Relaxed surfaces of Cs2Mg25H52 (C2/m)

Miller indices refer to the conventional cell with roughly a = 6.3 Å, b = 6.3 Å, c = 43.4 Å, beta = 92.5°. A slab's termination, or an adsorbate's site, needn't be the most stable one. Unless it was free, the lattice is the bulk crystal's, which may come from another functional.

A (001) slab (4 Cs, 104 H and 50 Mg atoms), relaxed in r2SCAN+rVV10 with the first 82 atoms held:
158
Lattice="4.4705 0 0 -0.0135 4.4705 0 0 0 100.1342" pbc="T T F"
H 2.272 0.45 28.407
H 4.013 2.197 28.407
Mg 0.901 3.559 28.407
Mg 3.143 1.324 29.905
H 1.777 2.685 29.904
H 0.025 4.433 29.904
H 2.272 0.45 31.402
H 4.014 2.197 31.402
Mg 0.901 3.559 31.402
Mg 3.143 1.323 32.901
H 1.777 2.685 32.9
H 0.025 4.432 32.9
H 2.272 0.45 34.398
H 4.014 2.197 34.398
Mg 0.901 3.559 34.397
Mg 3.143 1.323 35.897
H 1.777 2.685 35.895
H 0.025 4.432 35.895
H 2.273 0.45 37.395
H 4.014 2.197 37.395
Mg 0.901 3.559 37.392
Mg 3.143 1.323 38.895
H 1.778 2.685 38.889
H 0.025 4.432 38.89
H 2.272 0.452 40.394
H 4.012 2.197 40.394
Mg 0.902 3.558 40.383
Mg 3.138 1.328 41.899
H 1.775 2.687 41.883
H 0.021 4.436 41.878
H 2.292 0.432 43.398
H 4.032 2.177 43.398
Mg 0.887 3.573 43.365
H 1.833 2.63 44.773
Mg 3.191 1.276 44.922
H 0.064 4.393 44.938
Mg 1.132 3.328 46.313
H 2.116 0.493 46.378
H 3.97 2.353 46.378
H 1.384 3.077 48.262
Cs 3.668 0.8 48.623
Cs 1.29 3.171 51.511
H 3.574 0.894 51.873
Mg 3.826 0.643 53.821
H 0.987 1.618 53.756
H 2.842 3.478 53.756
Mg 1.767 2.695 55.212
H 0.41 4.048 55.196
H 3.125 1.341 55.361
H 0.926 1.794 56.736
H 2.665 3.539 56.736
Mg 4.071 0.399 56.769
Mg 1.82 2.643 58.235
H 3.183 1.284 58.251
H 0.453 4.006 58.257
H 0.946 1.774 59.741
H 2.686 3.519 59.741
Mg 4.056 0.413 59.751
H 3.18 1.286 61.245
Mg 1.815 2.648 61.239
H 0.449 4.009 61.245
Mg 4.057 0.412 62.742
H 0.944 1.775 62.739
H 2.685 3.521 62.739
H 3.18 1.286 64.239
Mg 1.815 2.648 64.237
H 0.449 4.009 64.239
Mg 4.057 0.412 65.737
H 0.944 1.774 65.736
H 2.685 3.521 65.736
H 3.181 1.286 67.234
Mg 1.815 2.648 67.234
H 0.449 4.009 67.234
Mg 4.057 0.412 68.732
H 0.944 1.774 68.732
H 2.686 3.521 68.732
H 3.181 1.286 70.23
Mg 1.815 2.647 70.23
H 0.449 4.009 70.23
Mg 4.057 0.412 71.728
H 0.944 1.774 71.728
H 2.686 3.521 71.728
Cs 2.669 1.796 8.178
H 0.464 3.995 8.547
H 2.315 0.307 10.439
H 4.157 2.155 10.439
Mg 0.69 3.769 10.499
Mg 3.1 1.366 11.895
H 1.741 2.721 11.879
H 4.459 0.011 12.033
H 2.257 0.468 13.417
H 3.996 2.212 13.417
Mg 0.915 3.545 13.449
Mg 3.148 1.318 14.917
H 1.781 2.681 14.937
H 0.027 4.43 14.932
H 2.275 0.449 16.421
H 4.015 2.194 16.421
Mg 0.901 3.559 16.432
Mg 3.144 1.323 17.92
H 1.778 2.684 17.925
H 0.025 4.432 17.925
H 2.273 0.45 19.419
H 4.014 2.196 19.419
Mg 0.902 3.558 19.423
Mg 3.144 1.323 20.917
H 1.778 2.685 20.919
H 0.025 4.432 20.919
H 2.273 0.45 22.416
H 4.014 2.196 22.416
Mg 0.901 3.558 22.417
Mg 3.143 1.323 23.913
H 1.777 2.685 23.914
H 0.025 4.432 23.914
H 2.273 0.45 25.411
H 4.014 2.197 25.411
Mg 0.901 3.559 25.412
Mg 3.143 1.324 26.909
H 1.777 2.685 26.909
H 0.025 4.432 26.909
H 3.181 1.286 73.225
Mg 1.815 2.648 73.225
H 0.449 4.009 73.225
Mg 4.057 0.412 74.723
H 0.944 1.775 74.723
H 2.685 3.521 74.723
H 3.18 1.286 76.22
Mg 1.815 2.648 76.221
H 0.449 4.01 76.22
Mg 4.056 0.413 77.718
H 0.944 1.775 77.719
H 2.685 3.521 77.719
H 3.18 1.287 79.215
Mg 1.814 2.648 79.217
H 0.449 4.01 79.215
Mg 4.056 0.413 80.712
H 0.944 1.775 80.715
H 2.685 3.521 80.715
H 3.18 1.287 82.209
Mg 1.814 2.648 82.215
H 0.449 4.01 82.209
Mg 4.057 0.412 83.703
H 0.943 1.777 83.713
H 2.683 3.522 83.713
H 3.177 1.29 85.198
Mg 1.81 2.653 85.218
H 0.446 4.012 85.202
Mg 4.043 0.426 86.685
H 0.962 1.759 86.717
H 2.701 3.503 86.717
H 0.499 3.96 88.101
Mg 1.858 2.605 88.24
H 3.216 1.25 88.255
Mg 4.268 0.202 89.635
H 0.801 1.816 89.695
H 2.643 3.664 89.695
H 0.01 4.447 91.588
Cs 2.289 2.175 91.956
